Relaxed structures from a DFT study of P at the Σ5 (210)[001] symmetric tilt grain boundary in fcc Ir

They can include metastable forms and reference structures, such as a clean host or a free molecule. Learned potentials proposed many of the starting structures, and made any amorphous part.

A slab (Ir149P), relaxed in r2SCAN with the first 25 atoms held:
150
Lattice="9.6125 4.2988 0 0 8.5976 0 0 0 38" pbc="T T F"
Ir 3.841 2.992 17.566
Ir 1.919 7.29 17.566
Ir 5.764 7.291 17.566
Ir 9.609 7.291 17.566
Ir 7.686 11.589 17.566
Ir 1.919 4.738 18.228
Ir 5.764 4.738 18.228
Ir 9.609 4.738 18.228
Ir 3.841 9.037 18.228
Ir 7.686 9.037 18.228
Ir 1.919 2.225 19.44
Ir 3.841 6.523 19.44
Ir 7.686 6.523 19.44
Ir 5.764 10.822 19.44
Ir 9.609 10.822 19.44
Ir 1.919 4.814 20.633
Ir 5.764 4.814 20.633
Ir 9.609 4.814 20.633
Ir 3.841 9.113 20.633
Ir 7.686 9.113 20.633
Ir 3.841 3.043 21.301
Ir 1.919 7.341 21.301
Ir 5.764 7.341 21.301
Ir 9.609 7.341 21.301
Ir 7.686 11.64 21.301
Ir 0 2.113 6.499
Ir 3.845 2.114 6.498
Ir 1.922 6.412 6.498
Ir 5.768 6.412 6.499
Ir 7.69 10.711 6.499
Ir 1.921 3.822 7.244
Ir 5.766 3.822 7.244
Ir 3.843 8.121 7.244
Ir 7.688 8.121 7.244
Ir 9.611 12.42 7.244
Ir 1.921 1.224 7.985
Ir 3.844 5.523 7.985
Ir 7.689 5.523 7.985
Ir 5.766 9.822 7.985
Ir 9.611 9.822 7.985
Ir 3.843 3.008 8.925
Ir 1.921 7.306 8.926
Ir 5.766 7.307 8.926
Ir 9.611 7.306 8.925
Ir 7.688 11.605 8.926
Ir 1.921 4.727 9.799
Ir 5.766 4.727 9.8
Ir 9.611 4.727 9.8
Ir 3.843 9.026 9.8
Ir 7.688 9.026 9.799
Ir 1.92 2.123 10.61
Ir 3.843 6.422 10.61
Ir 7.688 6.422 10.61
Ir 5.765 10.721 10.61
Ir 9.61 10.721 10.61
Ir 3.842 3.846 11.49
Ir 7.687 3.846 11.49
Ir 1.92 8.145 11.49
Ir 5.765 8.145 11.49
Ir 9.61 8.145 11.49
Ir 1.919 5.56 12.368
Ir 5.764 5.56 12.368
Ir 9.609 5.56 12.368
Ir 3.841 9.859 12.368
Ir 7.686 9.859 12.368
Ir 1.92 2.973 13.17
Ir 5.765 2.973 13.17
Ir 3.842 7.272 13.17
Ir 7.687 7.272 13.17
Ir 9.61 11.571 13.17
Ir 3.842 4.699 14.085
Ir 7.687 4.699 14.085
Ir 1.919 8.998 14.085
Ir 5.764 8.998 14.085
Ir 9.609 8.998 14.085
Ir 3.842 2.118 14.941
Ir 1.92 6.417 14.94
Ir 5.765 6.417 14.94
Ir 9.609 6.417 14.94
Ir 7.687 10.716 14.94
Ir 1.919 3.818 15.751
Ir 5.764 3.818 15.751
Ir 3.842 8.117 15.751
Ir 7.686 8.117 15.751
Ir 9.609 12.416 15.751
Ir 1.918 1.272 16.656
Ir 3.841 5.571 16.656
Ir 7.686 5.571 16.656
Ir 5.763 9.87 16.656
Ir 9.608 9.87 16.656
Ir 1.919 1.322 22.22
Ir 3.841 5.623 22.216
Ir 7.686 5.623 22.216
Ir 5.764 9.922 22.216
Ir 9.609 9.922 22.217
Ir 1.92 3.882 23.092
Ir 5.766 3.885 23.096
Ir 3.844 8.186 23.096
Ir 7.686 8.184 23.096
Ir 9.608 12.486 23.096
Ir 3.843 2.184 23.915
Ir 1.919 6.482 23.915
Ir 5.762 6.482 23.912
Ir 9.607 6.483 23.914
Ir 7.688 10.781 23.912
Ir 3.849 4.755 24.801
Ir 7.687 4.756 24.794
Ir 1.92 9.056 24.797
Ir 5.764 9.054 24.794
Ir 9.603 9.054 24.801
Ir 1.919 3.045 25.668
Ir 5.762 3.043 25.669
Ir 3.847 7.338 25.678
Ir 7.689 7.341 25.668
Ir 9.604 11.637 25.678
Ir 0 1.333 26.501
Ir 1.92 5.64 26.46
Ir 5.766 5.633 26.506
Ir 3.839 9.93 26.501
Ir 7.687 9.932 26.506
Ir 0.006 3.914 27.379
Ir 3.834 3.914 27.379
Ir 7.686 3.912 27.375
Ir 1.92 8.209 27.381
Ir 5.766 8.211 27.374
Ir 1.921 2.211 28.215
Ir 0.015 6.501 28.217
Ir 3.826 6.5 28.217
Ir 7.681 6.5 28.202
Ir 5.773 10.799 28.201
Ir 1.92 4.793 29.099
Ir 5.77 4.767 29.068
Ir 9.606 4.796 29.064
Ir 3.847 9.095 29.065
Ir 7.681 9.066 29.066
Ir 0.015 3.032 30.028
Ir 3.83 3.031 30.028
Ir 1.921 7.299 30.031
Ir 5.758 7.307 29.989
Ir 7.696 11.606 29.988
Ir 1.921 1.271 30.758
Ir 3.895 5.634 30.774
Ir 7.688 5.614 30.765
Ir 5.766 9.912 30.765
Ir 9.557 9.935 30.774
P 1.924 3.714 31.282
Ir 5.794 3.887 31.489
Ir 3.87 8.198 31.501
Ir 7.663 8.187 31.489
Ir 9.585 12.498 31.5

A slab (Ir149P), relaxed in r2SCAN with the first 25 atoms held:
150
Lattice="9.6125 4.2988 0 0 8.5976 0 0 0 38" pbc="T T F"
Ir 3.841 2.992 17.566
Ir 1.919 7.29 17.566
Ir 5.764 7.291 17.566
Ir 9.609 7.291 17.566
Ir 7.686 11.589 17.566
Ir 1.919 4.738 18.228
Ir 5.764 4.738 18.228
Ir 9.609 4.738 18.228
Ir 3.841 9.037 18.228
Ir 7.686 9.037 18.228
Ir 1.919 2.225 19.44
Ir 3.841 6.523 19.44
Ir 7.686 6.523 19.44
Ir 5.764 10.822 19.44
Ir 9.609 10.822 19.44
Ir 1.919 4.814 20.633
Ir 5.764 4.814 20.633
Ir 9.609 4.814 20.633
Ir 3.841 9.113 20.633
Ir 7.686 9.113 20.633
Ir 3.841 3.043 21.301
Ir 1.919 7.341 21.301
Ir 5.764 7.341 21.301
Ir 9.609 7.341 21.301
Ir 7.686 11.64 21.301
Ir -0.001 2.116 6.498
Ir 3.844 2.116 6.498
Ir 1.922 6.415 6.498
Ir 5.767 6.415 6.498
Ir 7.689 10.714 6.498
Ir 1.921 3.824 7.243
Ir 5.766 3.824 7.243
Ir 3.843 8.123 7.243
Ir 7.688 8.123 7.243
Ir 9.61 12.422 7.243
Ir 1.921 1.227 7.984
Ir 3.843 5.525 7.984
Ir 7.688 5.525 7.984
Ir 5.766 9.824 7.984
Ir 9.611 9.824 7.984
Ir 3.843 3.01 8.925
Ir 1.921 7.308 8.925
Ir 5.765 7.308 8.925
Ir 9.61 7.309 8.925
Ir 7.688 11.607 8.925
Ir 1.92 4.729 9.799
Ir 5.765 4.729 9.799
Ir 9.61 4.729 9.799
Ir 3.843 9.028 9.799
Ir 7.688 9.028 9.799
Ir 1.92 2.125 10.61
Ir 3.842 6.424 10.61
Ir 7.687 6.424 10.61
Ir 5.765 10.723 10.61
Ir 9.61 10.723 10.61
Ir 3.842 3.847 11.49
Ir 7.687 3.847 11.49
Ir 1.92 8.146 11.49
Ir 5.765 8.146 11.49
Ir 9.61 8.146 11.49
Ir 1.919 5.561 12.368
Ir 5.764 5.561 12.368
Ir 9.609 5.561 12.368
Ir 3.841 9.86 12.368
Ir 7.686 9.86 12.368
Ir 1.92 2.974 13.17
Ir 5.765 2.974 13.17
Ir 3.842 7.273 13.17
Ir 7.687 7.273 13.17
Ir 9.61 11.572 13.17
Ir 3.842 4.699 14.085
Ir 7.687 4.7 14.085
Ir 1.919 8.998 14.085
Ir 5.764 8.998 14.085
Ir 9.609 8.999 14.085
Ir 3.842 2.119 14.941
Ir 1.919 6.418 14.941
Ir 5.764 6.418 14.941
Ir 9.609 6.418 14.941
Ir 7.687 10.717 14.941
Ir 1.919 3.819 15.751
Ir 5.764 3.819 15.751
Ir 3.842 8.117 15.75
Ir 7.687 8.118 15.751
Ir 9.609 12.417 15.751
Ir 1.918 1.272 16.656
Ir 3.841 5.572 16.657
Ir 7.686 5.572 16.657
Ir 5.763 9.87 16.656
Ir 9.608 9.871 16.656
Ir 1.918 1.323 22.217
Ir 3.841 5.616 22.229
Ir 7.686 5.619 22.223
Ir 5.765 9.921 22.217
Ir 9.608 9.918 22.223
Ir 1.917 3.883 23.095
Ir 5.767 3.883 23.095
Ir 3.842 8.19 23.092
Ir 7.685 8.183 23.096
Ir 9.611 12.482 23.096
Ir 3.841 2.185 23.915
Ir 1.916 6.482 23.914
Ir 5.765 6.483 23.913
Ir 9.607 6.484 23.909
Ir 7.688 10.782 23.91
Ir 3.842 4.757 24.796
Ir 7.695 4.752 24.812
Ir 1.919 9.054 24.798
Ir 5.764 9.053 24.797
Ir 9.601 9.051 24.813
Ir 1.92 3.042 25.674
Ir 5.763 3.043 25.674
Ir 3.842 7.337 25.665
Ir 7.693 7.335 25.673
Ir 9.601 11.634 25.672
Ir 0.004 1.331 26.499
Ir 1.922 5.634 26.485
Ir 5.762 5.635 26.485
Ir 3.842 9.937 26.503
Ir 7.679 9.929 26.499
Ir 0.005 3.899 27.387
Ir 3.842 3.913 27.404
Ir 7.679 3.899 27.388
Ir 1.915 8.21 27.38
Ir 5.769 8.21 27.38
Ir 1.936 2.203 28.203
Ir 0.01 6.498 28.219
Ir 3.842 6.487 28.199
Ir 7.675 6.497 28.219
Ir 5.749 10.801 28.202
Ir 9.591 4.787 29.047
Ir 3.842 9.097 29.034
Ir 7.705 9.085 29.047
Ir 1.917 4.764 29.066
Ir 5.766 4.763 29.066
Ir 1.898 7.304 29.983
Ir 5.787 7.305 29.983
Ir 0.102 3.018 30.1
Ir 7.583 11.616 30.1
Ir 1.926 1.283 30.743
Ir 3.844 5.713 30.716
Ir 5.761 9.88 30.742
Ir 7.702 5.608 30.754
Ir 9.597 9.906 30.755
Ir 5.304 3.747 31.384
Ir 2.377 3.75 31.384
Ir 3.843 8.181 31.491
Ir 7.713 8.157 31.455
Ir 9.585 12.456 31.455
P 3.842 2.014 31.984

A slab (Ir150), relaxed in r2SCAN with the first 25 atoms held:
150
Lattice="9.6125 4.2988 0 0 8.5976 0 0 0 38" pbc="T T F"
Ir 3.841 2.992 17.566
Ir 1.919 7.29 17.566
Ir 5.764 7.291 17.566
Ir 9.609 7.291 17.566
Ir 7.686 11.589 17.566
Ir 1.919 4.738 18.228
Ir 5.764 4.738 18.228
Ir 9.609 4.738 18.228
Ir 3.841 9.037 18.228
Ir 7.686 9.037 18.228
Ir 1.919 2.225 19.44
Ir 3.841 6.523 19.44
Ir 7.686 6.523 19.44
Ir 5.764 10.822 19.44
Ir 9.609 10.822 19.44
Ir 1.919 4.814 20.633
Ir 5.764 4.814 20.633
Ir 9.609 4.814 20.633
Ir 3.841 9.113 20.633
Ir 7.686 9.113 20.633
Ir 3.841 3.043 21.301
Ir 1.919 7.341 21.301
Ir 5.764 7.341 21.301
Ir 9.609 7.341 21.301
Ir 7.686 11.64 21.301
Ir -0.001 2.12 6.498
Ir 3.845 2.12 6.498
Ir 1.922 6.419 6.498
Ir 5.767 6.419 6.498
Ir 7.69 10.717 6.498
Ir 1.921 3.828 7.243
Ir 5.766 3.828 7.243
Ir 3.843 8.127 7.243
Ir 7.688 8.127 7.243
Ir 9.611 12.425 7.243
Ir 1.921 1.23 7.985
Ir 3.843 5.529 7.985
Ir 7.688 5.529 7.985
Ir 5.766 9.828 7.985
Ir 9.611 9.828 7.985
Ir 3.843 3.013 8.926
Ir 1.921 7.312 8.926
Ir 5.765 7.312 8.926
Ir 9.61 7.312 8.926
Ir 7.688 11.611 8.926
Ir 1.92 4.732 9.8
Ir 5.765 4.732 9.8
Ir 9.61 4.732 9.799
Ir 3.843 9.031 9.8
Ir 7.688 9.031 9.799
Ir 1.92 2.128 10.611
Ir 3.843 6.426 10.611
Ir 7.687 6.427 10.61
Ir 5.765 10.725 10.611
Ir 9.61 10.725 10.61
Ir 3.842 3.85 11.49
Ir 7.687 3.85 11.49
Ir 1.92 8.149 11.49
Ir 5.765 8.149 11.49
Ir 9.61 8.149 11.49
Ir 1.919 5.564 12.368
Ir 5.764 5.564 12.368
Ir 9.609 5.564 12.368
Ir 3.841 9.863 12.368
Ir 7.686 9.863 12.368
Ir 1.92 2.977 13.17
Ir 5.765 2.976 13.17
Ir 3.842 7.275 13.17
Ir 7.687 7.275 13.17
Ir 9.61 11.574 13.17
Ir 3.842 4.701 14.085
Ir 7.687 4.702 14.085
Ir 1.919 9 14.085
Ir 5.764 9 14.085
Ir 9.609 9 14.085
Ir 3.842 2.12 14.941
Ir 1.919 6.419 14.941
Ir 5.764 6.419 14.941
Ir 9.609 6.419 14.941
Ir 7.687 10.718 14.941
Ir 1.919 3.82 15.751
Ir 5.764 3.82 15.752
Ir 3.842 8.118 15.751
Ir 7.687 8.119 15.751
Ir 9.609 12.418 15.751
Ir 1.918 1.273 16.656
Ir 3.841 5.572 16.657
Ir 7.686 5.572 16.656
Ir 5.763 9.87 16.656
Ir 9.608 9.871 16.656
Ir 1.918 1.323 22.217
Ir 3.841 5.617 22.227
Ir 7.686 5.622 22.217
Ir 5.764 9.921 22.217
Ir 9.609 9.921 22.216
Ir 1.915 3.883 23.097
Ir 5.769 3.883 23.097
Ir 0 8.184 23.096
Ir 3.842 8.188 23.097
Ir 7.684 8.184 23.096
Ir 3.841 2.186 23.919
Ir 1.916 6.482 23.913
Ir 5.766 6.483 23.912
Ir 9.606 6.481 23.907
Ir 7.688 10.779 23.908
Ir 3.842 4.753 24.79
Ir 7.697 4.753 24.802
Ir 1.922 9.053 24.803
Ir 5.761 9.053 24.803
Ir 9.6 9.052 24.802
Ir 1.92 3.038 25.676
Ir 5.763 3.039 25.676
Ir 3.842 7.333 25.674
Ir 7.684 7.335 25.675
Ir 9.611 11.634 25.675
Ir 0.003 1.324 26.496
Ir 1.922 5.629 26.477
Ir 5.762 5.629 26.477
Ir 3.842 9.94 26.52
Ir 7.679 9.922 26.496
Ir 0.003 3.895 27.361
Ir 3.842 3.91 27.402
Ir 7.681 3.896 27.361
Ir 1.924 8.207 27.392
Ir 5.76 8.207 27.391
Ir 1.93 2.2 28.226
Ir 0.006 6.496 28.214
Ir 3.843 6.479 28.225
Ir 7.679 6.496 28.213
Ir 5.755 10.799 28.225
Ir 1.927 4.763 29.054
Ir 5.757 4.762 29.054
Ir 9.584 4.783 29.057
Ir 3.842 9.108 29.06
Ir 7.713 9.081 29.058
Ir 0.026 3.037 29.996
Ir 1.921 7.296 29.979
Ir 5.765 7.296 29.979
Ir 7.661 11.635 29.996
Ir 3.843 5.565 30.735
Ir 1.91 1.331 30.803
Ir 0.009 5.604 30.76
Ir 7.675 5.604 30.761
Ir 5.776 9.929 30.8
Ir 2.068 3.838 31.415
Ir 5.619 3.838 31.414
Ir 0.011 8.182 31.467
Ir 3.843 8.19 31.481
Ir 7.677 8.18 31.467
Ir 3.844 2.161 32.135
